Relaxed structures: I4/mcm CuAl2(211) on C2/c Y2GeO5(20-1)

5 cells of CuAl2(211) on 3 of Y2GeO5(20-1), with [1-31] along [112]; the film is strained by +4.7% and −4.1% in the plane and +0.1% along its normal. The learned potential PET-MAD placed the film on the substrate, for up to three pairs of terminations. DFT then relaxed up to 6 Å on each side of the interface, with the rest of the substrate held and the rest of the film rigid, and the same atoms of each slab alone.

The strained slab of I4/mcm CuAl2(211) alone (100 Al and 50 Cu atoms), relaxed in r2SCAN+rVV10:
150
Lattice="3.4019 9.0443 0 -17.0093 9.0443 0 0 0 24" pbc="T T F"
Cu -1.562 2.638 6.852
Cu -7.686 8.065 6.852
Cu -2.924 9.873 6.852
Cu -13.808 13.492 6.852
Cu -9.047 15.3 6.852
Al -4.043 6.039 7.23
Al 0.72 7.847 7.229
Al -14.93 9.655 7.229
Al -10.168 11.464 7.229
Al -5.404 13.274 7.23
Al 0.897 3.115 7.314
Al -9.99 6.733 7.314
Al -5.228 8.542 7.314
Al -0.465 10.35 7.314
Al -11.35 13.968 7.314
Al -1.256 4.989 7.389
Al -12.142 8.607 7.389
Al -7.38 10.416 7.389
Al -2.617 12.224 7.39
Al -13.502 15.842 7.39
Al -0.702 0.575 7.643
Al -6.825 6.003 7.642
Al -2.062 7.811 7.643
Al -12.951 11.428 7.643
Al -8.187 13.237 7.643
Cu -3.457 3.705 7.831
Cu 1.306 5.514 7.832
Cu -9.58 9.132 7.832
Cu -4.818 10.941 7.832
Cu -10.941 16.367 7.832
Cu -5.196 4.778 9.11
Cu -0.433 6.586 9.11
Cu -11.32 10.204 9.111
Cu -6.557 12.013 9.11
Cu -12.68 17.439 9.111
Al -1.68 2.652 9.345
Al -7.803 8.079 9.345
Al -3.041 9.888 9.345
Al -13.927 13.506 9.345
Al -9.164 15.315 9.345
Al -2.7 5.286 9.733
Al -9.555 5.404 9.662
Al 2.063 7.095 9.733
Al -4.793 7.212 9.662
Al -13.586 8.904 9.733
Al -0.03 9.021 9.662
Al -8.823 10.713 9.733
Al -15.678 10.83 9.661
Al -4.061 12.522 9.734
Al -10.916 12.639 9.662
Al -4.437 2.598 9.989
Al 0.325 4.407 9.989
Al -10.56 8.025 9.989
Al -5.798 9.834 9.989
Al -11.921 15.26 9.989
Cu -7.008 5.888 10.212
Cu -2.245 7.697 10.212
Cu 2.518 9.506 10.213
Cu -13.131 11.315 10.213
Cu -8.368 13.124 10.213
Cu -2.639 1.534 11.454
Cu -8.762 6.96 11.455
Cu -3.999 8.769 11.455
Cu -14.885 12.387 11.455
Cu -10.123 14.196 11.455
Al -5.23 4.818 11.671
Al -0.468 6.626 11.671
Al -11.354 10.244 11.672
Al -6.591 12.053 11.671
Al -12.714 17.48 11.672
Al -0.139 2.043 12.032
Al -2.205 3.932 11.979
Al -13.091 7.549 11.979
Al -6.263 7.47 12.032
Al -1.5 9.278 12.032
Al -8.328 9.358 11.979
Al -3.566 11.167 11.979
Al -12.386 12.896 12.032
Al -7.623 14.705 12.032
Al -14.452 14.785 11.979
Al -8.011 4.763 12.323
Al -3.248 6.572 12.323
Al 1.515 8.381 12.323
Al -14.134 10.19 12.323
Al -9.371 11.999 12.323
Cu -4.462 2.622 12.553
Cu 0.301 4.43 12.553
Cu -10.585 8.048 12.553
Cu -5.822 9.857 12.553
Cu -11.946 15.284 12.553
Cu -6.236 3.697 13.757
Cu -1.473 5.506 13.757
Cu -12.359 9.124 13.757
Cu -7.597 10.932 13.757
Cu -13.72 16.359 13.757
Al -2.679 1.567 14.005
Al -8.802 6.993 14.005
Al -4.04 8.802 14.005
Al -14.925 12.42 14.005
Al -10.163 14.229 14.005
Al -3.681 4.186 14.344
Al 1.081 5.995 14.344
Al -5.786 6.091 14.282
Al -14.567 7.804 14.344
Al -1.023 7.9 14.282
Al -9.805 9.613 14.344
Al -16.672 9.709 14.282
Al -5.042 11.422 14.344
Al -11.909 11.518 14.282
Al -7.147 13.327 14.282
Al -0.676 3.316 14.634
Al -11.562 6.934 14.634
Al -6.8 8.743 14.634
Al -2.037 10.552 14.634
Al -12.923 14.169 14.634
Cu -8.06 4.809 14.86
Cu -3.298 6.618 14.86
Cu 1.465 8.427 14.86
Cu -14.184 10.235 14.86
Cu -9.421 12.044 14.86
Cu -9.83 5.884 16.158
Cu -5.068 7.693 16.158
Cu -0.305 9.502 16.158
Cu -15.954 11.311 16.158
Cu -11.191 13.12 16.158
Al -6.409 3.597 16.338
Al -1.647 5.406 16.338
Al -12.532 9.024 16.338
Al -7.77 10.832 16.338
Al -13.893 16.259 16.338
Al -1.162 0.959 16.614
Al -7.286 6.386 16.614
Al -2.523 8.195 16.614
Al -13.409 11.812 16.614
Al -8.647 13.621 16.614
Al -3.371 2.864 16.728
Al 1.392 4.673 16.728
Al -9.494 8.291 16.728
Al -4.731 10.1 16.728
Al -10.855 15.526 16.728
Al -4.414 5.401 16.78
Al 0.348 7.209 16.78
Al -15.3 9.018 16.78
Al -10.538 10.827 16.78
Al -5.775 12.636 16.78
Cu -0.886 3.299 17.144
Cu -11.773 6.917 17.144
Cu -7.01 8.725 17.144
Cu -2.247 10.534 17.144
Cu -13.133 14.152 17.144
